Relaxed structures: P63mc CdBr2(0001) [4H polytype] on P21/m In6S7(101)

6 cells of CdBr2(0001) on 1 of In6S7(101), with [11-20] along [010]; the film is strained by +1.7% and −2.6% in the plane and +1.1% along its normal. The learned potential PET-MAD placed the film on the substrate, for up to three pairs of terminations. DFT then relaxed up to 6 Å on each side of the interface, with the rest of the substrate held and the rest of the film rigid, and the same atoms of each slab alone.

The interface (48 Br, 24 Cd, 48 In and 56 S atoms), relaxed in r2SCAN+rVV10:
176
Lattice="3.8858 0 0 0 21.0825 0 0 0 67.2" pbc="T T F"
S 1.073 14.095 6.887
S 2.38 20.191 7.095
In 3.014 12.636 7.467
S 2.938 7.623 7.845
In 0.434 19.171 8.161
In 2.946 10.03 8.297
In 0.888 1.82 8.499
S 3.172 16.926 8.773
S 0.986 4.717 9.311
In 1.081 15.174 9.303
In 0.994 7.288 9.56
S 1.003 9.969 9.935
S 3.007 13.546 9.974
S 0.883 19.563 10.631
S 2.901 1.765 10.887
In 2.922 4.443 11.029
In 2.839 18.006 11.224
S 2.929 7.061 11.438
S 1.167 16.048 11.798
In 2.941 10.323 12.225
In 2.914 14.188 12.489
In 0.971 1.657 12.604
S 0.971 4.184 12.818
S 0.971 12.516 13.053
S 2.914 18.686 13.756
In 0.971 20.322 13.937
In 2.914 7.137 14.024
S 0.971 8.772 14.204
S 2.914 14.942 14.908
S 2.914 2.192 15.142
In 2.914 4.719 15.356
In 0.971 13.271 15.472
In 0.971 17.07 15.848
S 2.914 11.405 16.156
S 0.971 20.421 16.551
In 0.971 9.482 16.7
In 0.971 1.963 16.911
S 0.971 4.576 17.053
S 2.914 7.938 17.355
S 0.971 14.028 17.899
S 2.914 17.39 18.2
In 2.914 20.003 18.343
In 2.914 12.484 18.554
S 2.914 1.545 18.702
S 0.971 10.561 19.098
In 2.914 4.896 19.406
In 2.914 8.696 19.782
In 0.971 17.248 19.898
S 0.971 19.775 20.112
S 0.971 7.025 20.346
S 2.914 13.194 21.049
In 0.971 14.83 21.23
In 2.914 1.645 21.317
S 0.971 3.28 21.497
S 2.914 9.45 22.201
S 2.914 17.782 22.435
In 2.914 20.31 22.649
In 0.971 7.779 22.765
In 0.971 11.579 23.141
S 2.914 5.914 23.449
S 0.971 14.93 23.845
In 0.971 3.991 23.993
In 0.971 17.554 24.204
S 0.971 20.167 24.347
S 2.914 2.447 24.648
S 0.971 8.537 25.192
S 2.914 11.899 25.494
In 2.914 14.511 25.636
In 2.914 6.993 25.848
S 2.914 17.136 25.996
S 0.971 5.069 26.391
In 2.914 20.487 26.699
In 2.914 3.204 27.075
In 0.971 11.756 27.191
S 0.971 14.283 27.405
S 0.971 1.533 27.64
S 2.914 7.703 28.343
In 0.971 9.338 28.523
In 2.914 17.236 28.61
S 0.971 18.871 28.791
S 2.914 3.958 29.494
S 2.914 12.291 29.729
In 2.914 14.818 29.942
In 0.971 2.287 30.058
In 0.993 6.167 30.356
S 3.127 0.41 30.733
S 0.992 9.409 31.134
In 0.863 19.513 31.302
In 0.98 12.024 31.524
S 0.948 14.694 31.702
S 2.792 17.947 31.848
S 1.067 2.905 32.562
S 2.954 6.494 32.682
In 2.949 9.178 33.016
In 3.012 1.277 33.194
S 2.933 11.757 33.261
S 1.228 20.566 33.739
In 2.808 14.563 33.972
In 1.011 6.439 34.321
In 2.283 18.274 34.3
S 1.014 8.862 34.748
In 1.085 3.811 35.147
S 0.337 17.232 35.325
S 3.028 2.289 35.581
Br 1.964 10.997 37.971
Br 3.829 7.395 38.116
Br 0.059 14.556 38.062
Br 2.062 18.092 38.331
Br 0.087 0.413 38.377
Br 1.852 3.999 38.365
Cd 0.027 12.192 39.544
Cd 1.912 8.719 39.575
Cd 2.012 15.678 39.706
Cd 1.99 1.582 39.922
Cd 3.836 5.216 39.929
Cd 0.097 19.162 39.955
Br 3.877 9.871 41.157
Br 1.978 13.305 41.184
Br 0 2.85 41.439
Br 1.911 6.469 41.377
Br 0.078 16.76 41.373
Br 2.021 20.367 41.518
Br 0.027 0.546 44.521
Br 1.97 4.059 44.521
Br 0.027 7.573 44.521
Br 1.97 11.087 44.521
Br 0.027 14.601 44.521
Br 1.97 18.114 44.521
Cd 0.025 2.884 46.104
Cd 1.968 6.398 46.104
Cd 0.025 9.912 46.104
Cd 1.968 13.425 46.104
Cd 0.025 16.939 46.104
Cd 1.968 20.453 46.104
Br 1.969 1.71 47.687
Br 0.026 5.223 47.687
Br 1.969 8.737 47.687
Br 0.026 12.251 47.687
Br 1.969 15.764 47.687
Br 0.026 19.278 47.687
Br 0.029 0.52 50.899
Br 1.972 4.034 50.899
Br 0.029 7.547 50.899
Br 1.972 11.061 50.899
Br 0.029 14.575 50.899
Br 1.972 18.089 50.899
Cd 1.973 1.694 52.483
Cd 0.03 5.208 52.483
Cd 1.973 8.722 52.483
Cd 0.03 12.235 52.483
Cd 1.973 15.749 52.483
Cd 0.03 19.263 52.483
Br 0.029 2.869 54.065
Br 1.972 6.383 54.065
Br 0.029 9.897 54.065
Br 1.972 13.411 54.065
Br 0.029 16.924 54.065
Br 1.972 20.438 54.065
Br 0.032 0.593 57.208
Br 1.975 4.107 57.208
Br 0.032 7.621 57.208
Br 1.975 11.135 57.208
Br 0.032 14.648 57.208
Br 1.975 18.162 57.208
Cd 0.031 2.93 58.78
Cd 1.974 6.444 58.78
Cd 0.031 9.958 58.78
Cd 1.974 13.471 58.78
Cd 0.031 16.985 58.78
Cd 1.974 20.499 58.78
Br 1.973 1.752 60.355
Br 0.03 5.265 60.355
Br 1.973 8.779 60.355
Br 0.03 12.293 60.355
Br 1.973 15.807 60.355
Br 0.03 19.32 60.355

The strained slab of P63mc CdBr2(0001) [4H polytype] alone (48 Br and 24 Cd atoms), relaxed in r2SCAN+rVV10:
72
Lattice="3.8858 0 0 0 21.0825 0 0 0 35.84" pbc="T T F"
Br 0.04 0.476 6.851
Br 1.982 3.991 6.85
Br 0.04 7.502 6.852
Br 1.984 11.017 6.851
Br 0.042 14.529 6.851
Br 1.984 18.045 6.852
Cd 1.984 1.656 8.427
Cd 0.04 5.168 8.426
Cd 1.984 8.682 8.426
Cd 0.041 12.196 8.426
Cd 1.985 15.709 8.426
Cd 0.042 19.224 8.427
Br 0.043 2.83 9.997
Br 1.984 6.343 9.994
Br 0.042 9.857 9.996
Br 1.985 13.37 9.996
Br 0.044 16.884 9.995
Br 1.986 20.399 9.996
Br 0.047 0.545 13.156
Br 1.99 4.059 13.156
Br 0.047 7.573 13.156
Br 1.99 11.086 13.156
Br 0.047 14.6 13.156
Br 1.99 18.114 13.156
Cd 0.045 2.884 14.739
Cd 1.988 6.398 14.739
Cd 0.045 9.911 14.739
Cd 1.988 13.425 14.739
Cd 0.045 16.939 14.739
Cd 1.988 20.453 14.739
Br 1.989 1.709 16.323
Br 0.046 5.223 16.323
Br 1.989 8.737 16.323
Br 0.046 12.25 16.323
Br 1.989 15.764 16.323
Br 0.046 19.278 16.323
Br 0.049 0.52 19.534
Br 1.992 4.033 19.534
Br 0.049 7.547 19.534
Br 1.992 11.061 19.534
Br 0.049 14.575 19.534
Br 1.992 18.088 19.534
Cd 1.993 1.694 21.118
Cd 0.05 5.208 21.118
Cd 1.993 8.721 21.118
Cd 0.05 12.235 21.118
Cd 1.993 15.749 21.118
Cd 0.05 19.263 21.118
Br 0.049 2.869 22.701
Br 1.992 6.383 22.701
Br 0.049 9.896 22.701
Br 1.992 13.41 22.701
Br 0.049 16.924 22.701
Br 1.992 20.438 22.701
Br 0.052 0.593 25.843
Br 1.995 4.107 25.843
Br 0.052 7.62 25.843
Br 1.995 11.134 25.843
Br 0.052 14.648 25.843
Br 1.995 18.162 25.843
Cd 0.051 2.93 27.415
Cd 1.994 6.444 27.415
Cd 0.051 9.957 27.415
Cd 1.994 13.471 27.415
Cd 0.051 16.985 27.415
Cd 1.994 20.499 27.415
Br 1.993 1.751 28.99
Br 0.051 5.265 28.99
Br 1.993 8.779 28.99
Br 0.051 12.293 28.99
Br 1.993 15.806 28.99
Br 0.051 19.32 28.99
